Relaxed surfaces of IrGaO4 (Cmmm)

Miller indices refer to the conventional cell with roughly a = 6.4 Å, b = 6.4 Å, c = 3.1 Å. A slab's termination, or an adsorbate's site, needn't be the most stable one. Unless it was free, the lattice is the bulk crystal's, which may come from another functional.

A (010) slab with O added as an adsorbate (6 Ga, 6 Ir and 25 O atoms, net moment 0.2 μB), relaxed in RPBE with the first 22 atoms held:
37
Lattice="6.2216 0 0 0 6.4397 0 0 0 23.4128" pbc="T T F"
O 1.555 0 5.86
O 4.666 0 5.86
Ir 0 0 7.037
Ir 3.111 0 7.037
O 0 2.004 7.003
O 3.111 2.004 7.003
O 0 4.436 7.003
O 3.111 4.436 7.003
Ga 1.555 3.22 7.27
Ga 4.666 3.22 7.27
O 1.555 0 8.295
O 4.666 0 8.295
O 1.555 3.22 9.226
O 4.666 3.22 9.226
Ga 1.555 0 10.456
Ga 4.666 0 10.456
O 0 1.25 10.456
O 3.111 1.25 10.456
Ir 0 3.22 10.456
Ir 3.111 3.22 10.456
O 0 5.19 10.456
O 3.111 5.19 10.456
O 1.558 3.21 11.716
O 4.668 3.204 11.677
O 1.533 0.095 12.613
O 4.643 0.062 12.571
Ga 4.635 3.375 13.59
Ga 1.661 3.415 13.717
O 6.208 4.467 13.676
Ir 3.118 0.138 13.849
O 3.186 2.081 13.868
O 3.152 4.555 13.873
Ir 6.186 6.421 13.855
O 6.092 1.961 14.038
O 1.572 0.008 14.991
O 0.732 2.485 15.128
O 4.671 6.375 15.066

A (010) slab with O added as an adsorbate (6 Ga, 6 Ir and 25 O atoms), relaxed in RPBE with the first 22 atoms held:
37
Lattice="6.2216 0 0 0 6.4397 0 0 0 23.4128" pbc="T T F"
O 1.555 0 5.86
O 4.666 0 5.86
Ir 0 0 7.037
Ir 3.111 0 7.037
O 0 2.004 7.003
O 3.111 2.004 7.003
O 0 4.436 7.003
O 3.111 4.436 7.003
Ga 1.555 3.22 7.27
Ga 4.666 3.22 7.27
O 1.555 0 8.295
O 4.666 0 8.295
O 1.555 3.22 9.226
O 4.666 3.22 9.226
Ga 1.555 0 10.456
Ga 4.666 0 10.456
O 0 1.25 10.456
O 3.111 1.25 10.456
Ir 0 3.22 10.456
Ir 3.111 3.22 10.456
O 0 5.19 10.456
O 3.111 5.19 10.456
O 1.555 3.22 11.689
O 4.665 3.22 11.689
O 1.553 0 12.63
O 4.665 0 12.6
Ga 1.552 3.22 13.64
Ga 4.662 3.22 13.649
Ir 3.136 0 13.868
Ir 6.186 0 13.868
O 3.108 2.005 13.924
O 6.216 2.004 13.925
O 3.108 4.435 13.924
O 6.216 4.436 13.925
O 1.548 0 15.122
O 4.658 0 15.053
O 1.548 0 16.426

A (010) slab with Cl added as an adsorbate (1 Cl, 6 Ga, 6 Ir and 24 O atoms), relaxed in RPBE with the first 22 atoms held:
37
Lattice="6.2216 0 0 0 6.4397 0 0 0 23.4128" pbc="T T F"
O 1.555 0 5.86
O 4.666 0 5.86
Ir 0 0 7.037
Ir 3.111 0 7.037
O 0 2.004 7.003
O 3.111 2.004 7.003
O 0 4.436 7.003
O 3.111 4.436 7.003
Ga 1.555 3.22 7.27
Ga 4.666 3.22 7.27
O 1.555 0 8.295
O 4.666 0 8.295
O 1.555 3.22 9.226
O 4.666 3.22 9.226
Ga 1.555 0 10.456
Ga 4.666 0 10.456
O 0 1.25 10.456
O 3.111 1.25 10.456
Ir 0 3.22 10.456
Ir 3.111 3.22 10.456
O 0 5.19 10.456
O 3.111 5.19 10.456
O 1.555 3.22 11.667
O 4.666 3.22 11.667
O 1.555 0 12.6
O 4.666 0 12.565
Ga 4.666 3.22 13.612
Ir 3.123 0 13.846
Ir 6.209 0 13.846
O 3.138 1.977 13.835
O 6.195 1.977 13.835
O 3.138 4.462 13.835
O 6.195 4.463 13.835
Ga 1.555 3.22 14.142
O 1.555 0 14.99
O 4.667 0 15.045
Cl 1.555 3.22 16.363

A (010) slab (6 Ga, 6 Ir and 24 O atoms), relaxed in RPBE with the first 22 atoms held:
36
Lattice="6.2216 0 0 0 6.4397 0 0 0 23.4128" pbc="T T F"
O 1.555 0 5.86
O 4.666 0 5.86
Ir 0 0 7.037
Ir 3.111 0 7.037
O 0 2.004 7.003
O 3.111 2.004 7.003
O 0 4.436 7.003
O 3.111 4.436 7.003
Ga 1.555 3.22 7.27
Ga 4.666 3.22 7.27
O 1.555 0 8.295
O 4.666 0 8.295
O 1.555 3.22 9.226
O 4.666 3.22 9.226
Ga 1.555 0 10.456
Ga 4.666 0 10.456
O 0 1.25 10.456
O 3.111 1.25 10.456
Ir 0 3.22 10.456
Ir 3.111 3.22 10.456
O 0 5.19 10.456
O 3.111 5.19 10.456
O 1.555 3.22 11.687
O 4.666 3.22 11.688
O 1.555 0 12.617
O 4.666 0 12.617
Ga 1.555 3.22 13.646
Ga 4.666 3.22 13.645
Ir 0 0 13.876
Ir 3.111 0 13.876
O 0 2.003 13.909
O 3.111 2.003 13.909
O 0 4.436 13.909
O 3.111 4.436 13.909
O 1.555 0 15.052
O 4.667 0 15.053
